Relaxed structures: amorphous SiO2/HfO2 with an oxide layer of 75% Nd and 25% Nb

Each slab has the added oxide between SiO2 below and HfO2 above. Learned potentials melted, quenched and relaxed it. DFT then relaxed only its middle, for up to 12 steps.

A slab (Hf24Nb2Nd6O110Si24), relaxed in r2SCAN:
166
Lattice="10.5 0 0 0 10.5 0 0 0 29" pbc="T T F"
O 7.008 1.477 5.017
O 7.602 4.289 5.05
O 7.91 9.407 5.102
O 3.692 1.853 5.217
O 3.615 4.779 5.318
O 8.846 6.849 5.275
O 2.352 7.379 5.393
O 5.194 10.15 5.421
O 0.074 8.82 5.625
O 2.514 9.981 5.719
Si 6.789 10.482 5.661
Si 7.038 2.917 5.787
Si 9.007 8.393 5.828
Si 7.943 5.652 5.922
Si 3.836 0.393 5.971
Si 3.943 3.288 5.972
Si 2.973 6.073 6.14
Si 1.629 8.667 6.113
O 6.534 6.389 6.234
O 5.534 3.272 6.327
O 1.665 5.462 6.891
O 8.116 2.613 6.953
O 4.109 6.675 7.146
O 2.869 3.189 7.201
O 8.678 5.124 7.286
O 6.96 10.434 7.282
O 8.649 8.45 7.426
O 0.127 3.354 7.505
O 3.984 0.674 7.576
Si 5.672 6.67 7.566
Si 1.584 4.051 7.669
O 1.655 8.47 7.74
Si 9.042 3.619 7.801
Si 7.398 9.168 8.202
O 6.181 8.06 8.261
O 5.913 5.393 8.534
Si 4.679 1.264 8.966
O 6.188 1.953 9.074
O 8.598 3.276 9.321
O 1.79 4.172 9.264
Si 1.487 8.333 9.32
O 3.672 2.326 9.626
O 7.814 9.679 9.629
O 2.372 9.553 9.859
O 4.817 10.48 9.946
Si 7.231 2.744 10.032
Si 5.585 5.222 10.129
O 1.942 6.931 10.093
O 0.016 8.259 10.155
Si 2.95 3.642 10.275
O 4.055 4.838 10.376
O 6.514 4.026 10.689
Si 3.634 9.82 10.816
O 5.995 6.546 10.959
Si 0.727 7.133 11.193
O 7.756 1.897 11.372
O 4.2 8.461 11.517
O 2.329 3.277 11.684
O 10.335 5.896 11.718
Nd 8.358 9.945 11.705
O 3.161 0.189 12.06
Si 5.526 7.642 12.057
O 0.188 0.008 12.186
O 1.263 7.972 12.496
O 6.642 8.713 12.459
O 9.94 2.935 12.658
Si 8.392 2.439 12.838
Nd 1.683 1.665 12.994
Si 0.51 9.277 13.194
Nb 9.714 4.919 13.283
O 7.809 3.847 13.397
O 4.951 6.96 13.41
O 9.514 8.759 13.593
O 8.245 1.11 13.744
Nd 3.694 9.339 13.991
O 8.582 6.16 14.081
O 4.321 3.736 14.337
O 1.52 9.809 14.317
O 3.817 1.123 14.354
O 0.615 4.734 14.377
Nd 6.013 5.322 14.564
Si 4.604 2.306 15.104
Hf 8.735 7.994 15.291
O 6.184 2.076 15.458
O 6.782 7.182 15.719
Hf 7.907 1.049 15.822
O 7.084 9.585 15.812
Nd 2.543 4.554 15.914
O 10.137 7.081 16.129
O 4.558 9.172 16.142
O 4.275 5.944 16.242
O 9.314 2.308 16.298
Si 6.018 8.48 16.349
O 9.474 9.854 16.297
O 3.778 2.643 16.48
O 0.553 4.154 17.821
O 5.763 8.062 17.925
O 8.1 0.818 17.998
O 8.286 8.089 18.009
O 5.498 0.873 18.133
O 5.606 4.298 18.11
Nd 9.688 6.125 18.111
O 3.003 0.834 18.22
O 8.331 4.258 18.159
O 3.094 4.487 18.179
O 3.211 7.846 18.228
Nb 9.457 9.695 18.162
Hf 9.633 2.672 18.28
Hf 4.442 6.079 18.282
Hf 4.419 2.614 18.436
Hf 4.271 9.702 18.424
O 0.129 0.703 18.579
O 0.358 8.563 18.762
Hf 1.714 4.378 19.648
Hf 7.003 4.373 19.643
Hf 6.914 0.884 19.684
Hf 1.759 1.037 19.724
O 5.895 6.218 19.706
Hf 1.922 7.741 19.735
Hf 7.061 7.9 19.672
O 0.718 6.104 19.768
O 0.588 2.724 19.901
O 5.736 9.587 19.906
O 5.851 2.621 19.956
O 8.38 2.536 20.074
O 3.125 2.643 20.092
O 3.218 6.099 20.14
O 8.337 6.207 20.13
O 2.885 9.648 20.117
O 8.402 9.684 20.057
O 1.976 0.895 21.796
O 7.226 0.877 21.795
O 1.977 4.388 21.789
O 7.226 4.378 21.79
O 1.976 7.897 21.793
O 7.226 7.881 21.793
O 4.506 0.886 21.988
O 9.756 0.888 21.991
O 4.505 4.386 21.985
O 9.755 4.385 21.991
O 4.505 7.889 21.987
O 9.754 7.89 21.993
Hf 3.39 2.636 22.274
Hf 8.641 2.635 22.277
Hf 3.394 6.137 22.271
Hf 8.643 6.135 22.276
Hf 3.389 9.638 22.278
Hf 8.639 9.637 22.28
Hf 0.726 0.89 23.383
Hf 5.975 0.881 23.38
Hf 0.731 4.388 23.378
Hf 5.978 4.38 23.375
Hf 0.728 7.891 23.38
Hf 5.977 7.881 23.378
O 7.27 2.629 23.748
O 2.027 6.141 23.743
O 7.275 6.125 23.748
O 2.024 2.644 23.751
O 4.829 2.634 23.802
O 10.081 2.64 23.807
O 4.833 6.134 23.799
O 10.086 6.14 23.802
O 2.022 9.642 23.753
O 4.828 9.634 23.806
O 7.27 9.626 23.754
O 10.079 9.643 23.809

A slab (Hf24Nb2Nd6O110Si24), relaxed in r2SCAN:
166
Lattice="10.5 0 0 0 10.5 0 0 0 29" pbc="T T F"
O 0.666 5.363 5.036
O 9.705 2.914 5.118
O 2.442 7.147 5.406
O 10.183 0.298 5.545
O 4.953 0.424 5.477
O 7.594 1.298 5.556
O 0.193 8.203 5.642
O 2.316 9.972 5.643
Si 9.18 1.547 5.895
Si 10.303 4.247 5.852
O 4.221 5.457 5.884
Si 0.956 6.766 5.859
O 5.508 2.968 6.012
O 6.653 5.391 6.149
O 4.506 8.368 6.104
Si 0.749 9.684 6.108
Si 6.073 1.426 6.159
Si 3.874 9.891 6.179
O 9.153 5.271 6.31
Si 3.725 6.947 6.342
Si 5.353 4.503 6.529
O 0.578 3.699 7.173
Si 7.882 5.614 7.155
O 9.308 1.839 7.493
O 0.909 6.389 7.459
O 6.154 0.969 7.724
O 0.769 9.697 7.742
O 3.804 10.355 7.743
O 7.91 7.113 7.806
O 3.369 6.848 7.938
O 5.13 4.514 8.15
Si 10.492 2.656 8.268
O 7.689 4.542 8.376
O 1.204 1.643 8.646
Si 2.011 6.292 8.644
Si 4.909 0.551 8.693
Si 0.91 0.082 9.131
Si 6.325 4.692 9.23
O 4.322 1.924 9.335
O 2.115 4.827 9.332
Si 7.747 7.132 9.458
O 9.864 3.355 9.567
O 6.404 6.215 9.814
O 5.318 10.037 9.847
O 1.612 7.29 9.855
O 9.982 10.474 9.903
O 7.421 8.587 10.014
O 6.235 3.548 10.341
O 8.986 6.538 10.324
O 1.951 10.222 10.371
Si 4.843 2.761 10.613
O 7.591 0.609 10.715
Si 6.631 9.805 10.738
Si 2.307 4.367 10.879
Si 10.182 3.226 11.142
O 3.825 3.922 11.076
Si 9.141 0.406 11.22
O 3.938 7.117 11.15
O 1.302 3.188 11.289
Si 2.376 7.126 11.28
O 9.607 1.868 11.747
O 5.053 1.74 11.808
O 9.672 4.516 11.943
O 1.94 5.63 11.876
Si 8.969 6.016 11.902
Si 2.098 9.894 11.979
O 1.813 8.291 12.264
O 6.285 9.415 12.254
O 7.467 5.888 12.412
Nd 5.714 7.213 12.466
O 9.066 9.928 12.481
O 3.594 10.216 12.498
O 9.931 6.831 12.91
Si 4.134 1.177 13.028
O 1.073 0.008 13.067
O 2.912 2.131 13.459
Nd 7.347 0.31 13.976
O 5.213 1.247 14.221
O 7.935 2.493 14.244
Nd 0.711 5.094 14.176
Nd 10.28 8.641 14.257
O 0.287 2.997 14.535
Hf 1.149 1.343 14.632
O 5.444 7.427 14.681
O 8.002 8.541 14.731
O 2.839 4.864 14.998
Nd 4.184 3.071 15.425
O 10.081 0.276 15.527
O 9.241 4.984 15.573
Nb 7.978 3.556 15.693
O 6.298 4.262 15.666
O 2.691 1.09 15.851
O 0.589 6.905 15.896
Nb 6.553 8.237 15.876
O 6.179 10.059 15.934
Nd 2.822 6.173 16.827
O 8.016 2.09 17.093
O 7.668 7.211 17.199
O 5.006 7.4 17.256
O 0.923 1.953 17.537
O 4.584 1.977 17.484
O 0.998 4.764 17.548
Hf 9.796 5.774 17.452
O 4.495 4.692 17.586
O 1.048 9.853 17.621
Hf 9.85 0.623 17.658
O 7.978 4.674 17.722
O 8.035 9.961 17.697
Hf 2.719 0.707 17.83
O 4.416 9.975 17.805
Hf 6.174 0.581 17.884
Hf 6.207 5.803 17.984
O 9.855 7.391 18.732
O 2.676 7.466 18.789
Hf 4.414 3.32 19.122
Hf 1.022 3.365 19.074
Hf 4.483 8.453 19.09
Hf 8.041 8.498 19.092
O 9.631 2.018 19.215
Hf 8.041 3.194 19.155
Hf 1.05 8.594 19.168
O 6.358 2.049 19.261
O 2.748 2.089 19.281
O 6.308 7.263 19.413
O 9.778 4.629 19.485
O 6.269 9.809 19.524
O 2.741 4.534 19.621
O 6.195 4.569 19.598
O 9.763 9.813 19.564
O 2.707 9.86 19.628
O 0.995 3.431 21.238
O 4.498 3.428 21.234
O 7.996 3.432 21.233
O 1.004 8.681 21.22
O 4.498 8.68 21.231
O 7.997 8.682 21.224
O 1.001 0.711 21.417
O 4.502 0.707 21.43
O 7.999 0.709 21.424
O 1.003 5.956 21.423
O 4.5 5.956 21.424
O 8.001 5.959 21.421
Hf 2.751 4.84 21.717
Hf 6.251 4.842 21.712
Hf 9.749 4.844 21.718
Hf 2.75 10.093 21.709
Hf 6.251 10.094 21.714
Hf 9.75 10.097 21.703
Hf 0.999 2.176 22.818
Hf 4.501 2.179 22.819
Hf 8.001 2.18 22.817
Hf 1.003 7.433 22.806
Hf 4.502 7.427 22.814
Hf 8.002 7.432 22.809
O 2.747 1.03 23.238
O 6.253 1.03 23.245
O 9.752 1.032 23.235
O 2.75 3.472 23.193
O 6.248 3.473 23.188
O 9.744 3.476 23.195
O 2.753 6.282 23.239
O 6.252 6.28 23.237
O 9.752 6.287 23.237
O 2.745 8.725 23.184
O 6.254 8.722 23.186
O 9.752 8.727 23.174

A slab (Hf24Nb2Nd6O110Si24), relaxed in r2SCAN:
166
Lattice="10.5 0 0 0 10.5 0 0 0 30" pbc="T T F"
O 9.567 7.525 5.314
O 6.724 8.22 5.293
O 1.742 6.793 5.77
O 4.538 7.1 5.814
Si 8.147 7.855 6.082
Si 5.357 8.448 6.231
Si 0.199 6.823 6.292
O 7.968 3.675 6.463
O 10.166 5.298 6.542
Si 3.17 6.574 6.542
O 4.016 9.436 6.573
O 5.403 3.307 6.743
O 6.979 1.038 6.755
O 3.407 5.007 6.794
O 7.877 6.436 6.927
O 8.493 9.266 6.864
Si 6.842 2.643 7.091
Si 8.683 5.002 7.148
O 6.141 8.973 7.588
Si 7.304 10.127 7.576
Si 4.506 4.257 7.709
O 0.11 7.643 7.694
O 3.148 7.397 7.947
Si 3.329 9.028 8.021
O 1.824 9.548 8.271
O 5.345 5.358 8.623
O 6.963 2.756 8.7
O 3.683 3.305 8.72
O 8.854 4.557 8.722
Si 0.592 8.653 8.858
O 7.638 0.006 9.102
O 9.391 1.949 9.348
O 4.172 9.455 9.337
O 10.077 9.801 9.341
Si 8.33 3.184 9.453
Si 9.048 0.409 9.813
O 0.861 7.675 10.139
Si 5.38 5.886 10.212
Si 3.662 3.43 10.339
O 4.539 7.234 10.611
O 2.24 4.112 10.683
Si 4.116 8.81 10.791
O 6.855 6.196 10.854
O 7.847 3.226 11.021
O 4.785 4.548 10.951
O 4.018 2.133 11.154
O 9.037 0.299 11.406
O 10.282 3.791 11.368
O 9.262 7.012 11.494
O 2.7 8.96 11.513
Si 0.354 7.253 11.627
O 7.256 8.716 11.747
O 4.987 9.839 11.667
Si 1.222 4.287 11.903
Si 7.717 7.169 11.871
Si 8.963 3.444 12.212
O 1.084 5.898 12.206
Si 6.228 9.618 12.628
O 0.605 8.443 12.739
O 6.896 0.629 12.83
Si 1.924 9.436 12.846
O 1.617 0.537 12.918
Si 8.589 0.607 12.926
Nd 5.33 2.606 12.896
O 8.474 4.7 13.046
O 1.585 3.302 13.144
O 9.111 2.132 13.153
O 7.408 6.928 13.464
Si 2.031 1.863 13.843
O 5.272 4.968 13.945
O 5.765 9.004 14.028
O 8.974 10.055 14.043
O 3.632 1.946 14.081
O 2.677 8.952 14.191
Nb 7.025 5.193 14.288
O 7.073 3.228 14.626
O 1.397 1.665 15.323
Nb 4.275 9.008 15.546
O 9.494 6.732 15.627
Nd 7.948 8.657 15.565
O 4.712 0.212 15.868
O 3.467 6.983 15.855
Nd 1.157 7.737 15.883
O 7.889 1.165 16.094
O 3.334 4.12 16.137
O 6.851 5.753 16.07
Si 7.387 2.682 16.166
Hf 4.599 5.459 16.339
O 5.722 8.287 16.533
Nd 10.125 1.032 16.643
O 8.682 3.632 16.684
O 9.927 9.201 16.728
Nd 3.531 1.996 16.771
O 2.671 9.268 16.798
O 5.973 3.097 16.898
Hf 8.758 5.732 17.156
O 8.178 7.434 18.147
O 10.347 5.271 18.337
O 4.845 5.371 18.339
O 0.323 2.35 18.445
O 4.029 0.087 18.668
O 7.924 10.105 18.683
O 0.66 10.346 18.674
O 7.705 2.326 18.781
O 4.168 2.737 18.837
O 7.681 4.908 18.801
O 0.967 7.708 18.755
Nd 5.861 8.97 18.802
Hf 9.58 8.926 18.946
Hf 2.45 9.243 18.858
Hf 5.976 3.53 19.022
Hf 9.339 3.463 19.114
O 3.748 7.815 19.29
Hf 0.577 6.148 20.099
Hf 4.327 6.143 20.184
Hf 7.682 0.92 20.295
Hf 0.699 1.163 20.302
Hf 4.088 1.293 20.325
Hf 7.744 6.289 20.301
O 6.104 7.339 20.317
O 9.446 7.429 20.401
O 5.965 2.179 20.543
O 2.428 5.443 20.517
O 2.327 2.189 20.59
O 9.432 2.18 20.66
O 5.935 4.842 20.708
O 9.519 4.853 20.709
O 2.384 10.095 20.709
O 9.497 10.109 20.697
O 6.005 10.195 20.728
O 0.701 0.793 22.378
O 4.213 0.794 22.375
O 7.706 0.8 22.375
O 0.71 6.043 22.37
O 4.205 6.045 22.373
O 7.705 6.048 22.37
O 0.707 3.513 22.567
O 4.206 3.516 22.563
O 7.706 3.521 22.57
O 0.704 8.766 22.568
O 4.205 8.767 22.572
O 7.705 8.771 22.567
Hf 2.456 4.631 22.854
Hf 5.955 4.634 22.853
Hf 9.457 4.632 22.853
Hf 2.455 9.88 22.858
Hf 5.955 9.886 22.86
Hf 9.455 9.886 22.859
Hf 0.705 2.046 23.961
Hf 4.207 2.048 23.957
Hf 7.706 2.047 23.962
Hf 0.704 7.293 23.956
Hf 4.205 7.295 23.959
Hf 7.704 7.298 23.955
O 2.458 0.751 24.328
O 5.96 0.753 24.336
O 9.453 0.752 24.336
O 2.456 5.999 24.328
O 5.955 6.002 24.327
O 9.458 6.001 24.325
O 2.456 3.193 24.384
O 5.953 3.196 24.382
O 9.457 3.195 24.385
O 2.452 8.441 24.387
O 5.956 8.444 24.385
O 9.454 8.443 24.384

A slab (Hf24Nb2Nd6O110Si24), relaxed in r2SCAN:
166
Lattice="10.5 0 0 0 10.5 0 0 0 30" pbc="T T F"
O 8.241 4.316 5.369
O 5.349 4.508 5.502
O 0.232 5.026 5.488
O 10.277 2.437 5.891
O 2.716 5.594 5.902
O 0.695 7.567 5.959
Si 9.689 3.949 6.074
O 0.072 10.287 6.137
Si 6.854 4.629 6.184
O 8.18 1.117 6.331
Si 1.188 6.043 6.306
O 2.595 9.152 6.318
Si 3.985 4.705 6.427
O 5.634 1.477 6.551
Si 0.996 9.025 6.625
Si 9.772 1.103 6.689
O 3.477 3.138 6.666
O 6.851 6.189 6.693
O 5.046 8.304 7.13
Si 7.044 1.832 7.246
O 6.988 3.467 7.335
Si 4.295 1.884 7.363
Si 3.743 9.258 7.467
Si 5.669 6.847 7.633
O 3.729 0.395 7.68
O 9.613 4.097 7.702
O 4.532 5.652 7.678
O 0.929 5.877 7.917
O 0.747 9.041 8.236
O 9.845 1.242 8.34
O 7.288 1.22 8.742
O 4.702 2.615 8.747
Si 10.188 5.199 8.74
O 3.22 8.6 8.86
O 8.946 6.193 9.025
O 6.398 7.083 9.058
Si 8.72 1.452 9.49
Si 1.759 8.837 9.545
Si 7.633 6.489 9.913
O 8.568 2.994 10.005
O 0.295 4.942 10.214
Si 4.607 2.305 10.333
O 1.233 7.519 10.348
O 4.376 0.724 10.628
O 1.98 10.073 10.611
O 9.015 0.501 10.732
O 7.176 5.13 10.681
O 6.019 2.751 10.988
O 3.444 3.232 10.967
Si 7.409 3.566 10.977
O 8.077 7.588 11.011
Si 0.9 6.148 11.131
Si 3.434 10.189 11.501
O 2.23 5.507 11.778
O 3.703 8.633 11.826
Si 2.672 3.965 12.186
Si 9.056 0.229 12.347
O 10.286 6.633 12.27
Si 9.026 7.722 12.302
O 9.661 9.189 12.446
O 1.309 3.146 12.472
O 7.979 3.301 12.452
O 3.506 0.295 13.036
O 7.623 0.424 12.995
O 10.228 1.134 13.03
O 3.622 4.096 13.482
O 8.136 7.441 13.62
Si 0.594 2.328 13.679
Nd 2.422 8.46 13.706
Si 8.313 3.507 13.976
O 5.679 6.145 13.987
Nd 5.672 0.766 14.106
O 9.929 3.407 14.277
O 8.153 5.078 14.301
Si 7.186 6.395 14.425
O 1.892 6.221 14.512
Hf 3.852 5.646 14.734
O 1.583 2.077 14.879
O 6.317 9.209 14.898
O 7.436 2.616 14.991
O 0.973 9.637 14.991
Nd 10.379 5.617 15.501
O 3.754 7.742 15.518
O 7.336 6.71 16.007
O 9.557 0.949 16.233
O 4.705 1.269 16.237
O 4.278 4.649 16.323
Nb 7.165 8.851 16.441
O 9.151 8.684 16.49
Nb 0.148 9.98 16.543
Nd 2.711 2.695 16.699
Hf 8.345 2.442 16.877
O 9 4.301 16.978
O 1.126 4.539 17.036
O 7.11 0.142 17.076
Hf 3.637 8.195 17.428
O 5.785 8.051 17.463
O 1.49 8.328 17.457
O 1.323 0.71 17.596
Nd 6.005 5.53 17.703
O 6.714 2.755 17.99
Hf 5.487 1.046 18.054
O 3.938 6.551 18.499
O 4.114 9.91 18.501
O 4.083 2.42 18.656
O 9.481 2.52 18.694
Hf 0.015 4.473 18.72
O 9.518 6.372 18.688
O 9.952 9.76 18.917
Hf 0.441 7.815 19.159
Hf 0.417 1.148 19.365
O 1.429 3.049 19.408
O 1.361 5.93 19.61
O 7.02 0.594 19.739
O 6.963 5.064 19.734
O 7.388 8.066 19.944
O 2.101 8.326 20.137
Nd 7.749 2.819 20.285
Hf 8.335 9.748 20.349
Hf 3.171 2.63 20.39
Hf 3.176 6.396 20.372
Hf 8.321 6.356 20.394
O 2.02 0.772 20.463
Hf 3.486 9.788 20.458
O 9.508 4.552 20.74
O 3.965 4.522 20.794
O 9.553 0.979 20.912
O 4.489 1.062 20.924
O 4.428 8.005 20.941
O 9.781 7.981 20.903
O 3.164 2.775 22.535
O 8.413 2.769 22.536
O 3.162 6.27 22.535
O 8.412 6.272 22.535
O 3.162 9.769 22.534
O 8.412 9.771 22.536
O 0.443 2.77 22.731
O 5.691 2.77 22.733
O 0.441 6.266 22.732
O 5.691 6.272 22.73
O 0.439 9.769 22.732
O 5.692 9.771 22.732
Hf 4.58 1.02 23.016
Hf 9.828 1.02 23.018
Hf 4.577 4.521 23.018
Hf 9.828 4.518 23.018
Hf 4.577 8.021 23.017
Hf 9.827 8.017 23.017
Hf 1.915 2.769 24.121
Hf 7.165 2.77 24.122
Hf 1.915 6.267 24.122
Hf 7.164 6.27 24.12
Hf 1.914 9.768 24.119
Hf 7.166 9.77 24.123
O 0.77 1.02 24.544
O 3.212 1.021 24.487
O 6.02 1.02 24.547
O 8.462 1.023 24.493
O 0.768 4.518 24.548
O 3.211 4.523 24.494
O 6.018 4.522 24.545
O 8.459 4.521 24.49
O 0.771 8.018 24.542
O 3.212 8.02 24.492
O 6.02 8.023 24.544
O 8.463 8.02 24.494

A slab (Hf24Nb2Nd6O110Si24), relaxed in r2SCAN:
166
Lattice="10.5 0 0 0 10.5 0 0 0 30" pbc="T T F"
O 6.974 1.133 5.393
O 1.548 0.157 5.617
O 4.211 0.313 5.573
O 9.504 0.503 5.583
O 8.792 3.213 5.582
Si 8.408 1.641 5.981
O 10.424 8.464 6.111
Si 5.689 0.572 6.243
O 9.564 5.928 6.231
Si 2.854 0.858 6.289
Si 0.152 10.073 6.276
O 3.076 2.492 6.364
Si 8.686 4.574 6.528
O 7.142 5.053 6.509
O 6.045 9.573 6.738
Si 9.586 7.378 7.008
O 4.683 4.481 7.126
O 8.088 7.968 7.107
O 5.433 1.809 7.28
Si 4.251 2.934 7.426
O 8.391 1.663 7.616
Si 5.97 5.375 7.573
O 5.741 6.997 7.652
Si 6.633 8.383 7.65
O 2.651 0.529 7.899
O 0.215 10.229 7.912
O 0.504 2.255 7.954
O 9.149 4.119 8.022
Si 9.465 2.589 8.418
Si 1.196 0.878 8.533
O 10.138 7.206 8.541
O 3.826 2.789 8.965
O 6.43 4.784 9.009
O 6.766 9.087 9.092
O 2.183 7.407 9.547
Si 0.573 7.266 9.849
O 1.673 1.344 10.02
O 9.337 2.128 9.967
Si 2.853 2.475 10.22
O 4.356 8.727 10.155
Si 5.861 9.268 10.439
Si 6.834 4.359 10.484
O 0.422 5.837 10.613
O 6.147 2.919 10.717
O 2.289 3.917 10.691
O 8.41 4.323 10.718
Si 3.238 7.716 10.743
O 0.203 8.552 10.787
O 5.886 0.321 10.86
Si 9.144 3.006 11.333
O 3.916 6.335 11.295
O 3.791 1.853 11.388
Si 5.417 1.716 11.492
Si 1.102 4.678 11.497
O 6.339 5.467 11.544
O 6.379 8.416 11.725
O 0.11 3.458 11.875
O 2.457 8.303 12.03
Si 0.938 8.922 12.23
Si 4.958 5.663 12.303
O 8.384 2.433 12.597
O 1.129 10.418 12.731
O 1.591 5.327 12.886
O 4.529 4.265 12.976
O 5.676 1.855 13.084
O 0.067 8.064 13.312
Si 6.263 8.233 13.325
O 9.212 5.398 13.496
O 5.312 6.748 13.557
O 7.731 7.913 13.881
Si 5.11 3.086 13.986
O 5.447 9.301 14.153
Nd 1.703 1.426 14.271
Nb 9.376 6.952 14.344
Si 1.459 5.129 14.499
Nd 8.836 3.34 14.592
O 9.941 1.275 14.703
O 0.85 3.672 14.838
O 6.316 3.738 14.89
O 3.042 5.331 14.904
O 4.007 2.514 15.015
O 0.682 6.349 15.272
Nb 4.368 6.517 15.466
O 3.286 7.927 15.705
Hf 8.901 0.139 15.884
O 9.56 8.643 15.88
O 8.46 6.239 15.991
O 2.092 0.095 16.198
Nd 4.893 9.722 16.321
O 5.868 7.351 16.498
O 7.245 9.617 16.625
O 7.987 1.831 16.66
Nd 1.185 8.484 16.734
Nd 5.47 3.314 17.003
O 4.344 5.463 17.069
Hf 8.01 7.781 17.103
O 9.976 0.288 17.503
O 4.795 1.154 17.567
Nd 1.665 1.244 18.229
O 3.958 8.454 18.348
O 10.111 2.927 18.438
O 9.839 7.563 18.476
Hf 8.659 1.504 18.611
Hf 5.099 6.683 18.572
O 3.415 3.065 18.769
O 6.237 5.022 18.898
O 6.91 7.684 18.852
O 1.389 9.435 18.881
O 6.777 2.46 18.957
Hf 4.809 1.485 19.51
O 8.41 10.131 19.539
O 3.676 6.018 19.804
O 3.197 0.36 19.927
O 0.019 1.009 20.029
O 1.08 5.104 20.002
Hf 10.167 6.549 20.136
Hf 3.162 8.892 20.122
O 5.893 0.075 20.2
Hf 10.289 9.601 20.171
Hf 10.37 3.412 20.331
Hf 6.997 3.944 20.332
Hf 3.079 4.244 20.329
O 8.854 5.065 20.258
Hf 6.915 8.969 20.394
O 8.531 2.583 20.811
O 1.328 7.955 20.838
O 5.056 8.051 20.817
O 1.684 2.791 20.909
O 5.048 3.111 20.858
O 8.808 7.995 20.921
O 3.329 4.019 22.501
O 6.84 4.017 22.504
O 10.337 4.019 22.504
O 3.332 9.266 22.496
O 6.841 9.266 22.498
O 10.335 9.267 22.497
O 3.331 1.49 22.696
O 6.837 1.489 22.693
O 10.333 1.49 22.699
O 3.335 6.739 22.697
O 6.833 6.737 22.693
O 10.332 6.738 22.697
Hf 1.582 2.606 22.988
Hf 5.084 2.603 22.98
Hf 8.585 2.607 22.986
Hf 1.583 7.853 22.979
Hf 5.085 7.853 22.981
Hf 8.584 7.855 22.979
Hf 3.332 0.014 24.083
Hf 6.835 0.018 24.083
Hf 10.333 0.015 24.084
Hf 3.332 5.267 24.088
Hf 6.833 5.269 24.087
Hf 10.333 5.268 24.09
O 1.582 1.161 24.514
O 5.084 1.163 24.506
O 8.583 1.165 24.513
O 1.585 3.971 24.464
O 5.08 3.972 24.452
O 8.588 3.973 24.462
O 1.582 6.415 24.511
O 5.085 6.415 24.514
O 8.579 6.416 24.511
O 1.586 9.218 24.453
O 5.085 9.222 24.452
O 8.587 9.221 24.454
